Relaxed structures: Y2ZnGa3

Films of Y2ZnGa3 with (11-20) faces were cut to different thicknesses. Each has the bulk's composition, and bare surfaces. The in-plane lattice was held at the bulk's, and all atoms relaxed.

Y2ZnGa3 (P3m1), relaxed in PBEsol:
{"group": "P3m1", "cell": {"a": 4.347, "c": 7.129}, "sites": [["Ga", "1b", "1/3", "2/3", 0.7743], ["Ga", "1c", "2/3", "1/3", 0.2579], ["Ga", "1c", "2/3", "1/3", 0.7235], ["Y", "1a", 0, 0, 0.0012], ["Y", "1a", 0, 0, 0.4902], ["Zn", "1b", "1/3", "2/3", 0.2253]]}

The (11-20) surface of Y2ZnGa3 (P3m1), 4.3 Å film, relaxed in r2SCAN:
12
Lattice="7.4218 0 0 0 7.5084 0 0 0 15.1736" pbc="T T F"
Y 3.858 3.784 6.02
Ga 2.113 1.437 6.244
Zn 4.581 0.869 6.346
Ga 2.551 6.4 6.495
Ga 5.466 6.057 6.92
Y 0.191 3.978 7.081
Y 0.191 0.224 8.093
Ga 5.466 2.303 8.254
Ga 2.551 2.645 8.678
Zn 4.581 4.624 8.827
Ga 2.113 5.192 8.93
Y 3.858 0.03 9.154

The (11-20) surface of Y2ZnGa3 (P3m1), 4.3 Å film, relaxed in PBEsol:
12
Lattice="7.129 0 0 0 7.5284 0 0 0 15.1736" pbc="T T F"
Y 3.632 3.764 6.058
Ga 2.147 1.315 6.289
Zn 4.736 1.074 6.396
Ga 2.306 6.317 6.532
Ga 5.124 6.154 6.65
Y 0.074 3.963 7.1
Y 0.074 0.198 8.074
Ga 5.124 2.389 8.523
Ga 2.306 2.553 8.642
Zn 4.736 4.838 8.778
Ga 2.147 5.079 8.885
Y 3.632 0 9.116

The (11-20) surface of Y2ZnGa3 (P3m1), 6.5 Å film, relaxed in r2SCAN:
18
Lattice="7.4218 0 0 0 7.5084 0 0 0 17.3471" pbc="T T F"
Ga 1.473 1.329 6.299
Ga 5.15 6.185 6.406
Ga 2.378 6.273 6.387
Zn 6.076 1.17 6.5
Y 3.686 3.576 6.534
Y 0.021 3.955 6.567
Y 3.784 0.17 8.674
Ga 1.848 2.466 8.674
Ga 5.622 2.505 8.674
Ga 1.87 5.044 8.674
Zn 5.49 5.028 8.674
Y 0.096 7.386 8.674
Zn 6.076 1.17 10.848
Y 3.686 3.576 10.813
Y 0.021 3.955 10.78
Ga 5.15 6.185 10.941
Ga 1.473 1.329 11.048
Ga 2.378 6.273 10.96

The (11-20) surface of Y2ZnGa3 (P3m1), 6.5 Å film, relaxed in PBEsol:
18
Lattice="7.129 0 0 0 7.5284 0 0 0 17.3471" pbc="T T F"
Ga 1.428 1.315 6.302
Ga 4.975 6.224 6.425
Ga 2.254 6.27 6.365
Zn 5.821 1.206 6.477
Y 3.56 3.55 6.521
Y 0.033 3.995 6.554
Y 3.614 0.212 8.674
Ga 1.64 2.478 8.674
Ga 5.502 2.526 8.674
Ga 1.954 5.044 8.674
Zn 5.15 5.03 8.674
Y 0.054 7.342 8.674
Y 3.56 3.55 10.826
Y 0.033 3.995 10.793
Zn 5.821 1.206 10.87
Ga 4.975 6.224 10.922
Ga 1.428 1.315 11.045
Ga 2.254 6.27 10.982

The (11-20) surface of Y2ZnGa3 (P3m1), 8.7 Å film, relaxed in r2SCAN:
24
Lattice="7.4218 0 0 0 7.5084 0 0 0 19.5207" pbc="T T F"
Ga 1.508 1.309 6.324
Ga 2.254 6.257 6.269
Ga 5.276 6.172 6.395
Zn 6.068 1.12 6.482
Y 3.681 3.719 6.487
Y 0.044 3.898 6.528
Y 3.746 0.015 8.64
Ga 2.034 2.48 8.64
Ga 5.461 2.505 8.59
Ga 1.754 5.056 8.636
Zn 5.667 5.032 8.687
Y 0.027 7.486 8.738
Zn 5.667 1.278 10.834
Y 0.027 3.732 10.783
Ga 1.754 1.302 10.884
Y 3.746 3.77 10.881
Ga 2.034 6.234 10.881
Ga 5.461 6.259 10.931
Y 0.044 0.144 12.993
Zn 6.068 4.874 13.039
Y 3.681 7.473 13.033
Ga 5.276 2.418 13.125
Ga 1.508 5.064 13.196
Ga 2.254 2.503 13.251

The (11-20) surface of Y2ZnGa3 (P3m1), 8.7 Å film, relaxed in PBEsol:
24
Lattice="7.129 0 0 0 7.5284 0 0 0 19.5207" pbc="T T F"
Ga 1.505 1.312 6.291
Ga 2.164 6.248 6.298
Ga 5.075 6.2 6.43
Zn 5.722 1.185 6.451
Y 3.567 3.709 6.494
Y 0.044 3.884 6.482
Ga 1.921 2.492 8.641
Ga 5.268 2.516 8.638
Ga 1.644 5.056 8.643
Y 0.017 7.517 8.639
Y 3.592 0.019 8.66
Zn 5.519 5.032 8.69
Zn 5.519 1.267 10.831
Ga 1.644 1.292 10.878
Y 0.017 3.753 10.881
Y 3.592 3.783 10.861
Ga 1.921 6.257 10.88
Ga 5.268 6.28 10.883
Y 0.044 0.12 13.039
Y 3.567 7.473 13.027
Ga 5.075 2.436 13.091
Zn 5.722 4.95 13.07
Ga 2.164 2.484 13.222
Ga 1.505 5.077 13.229
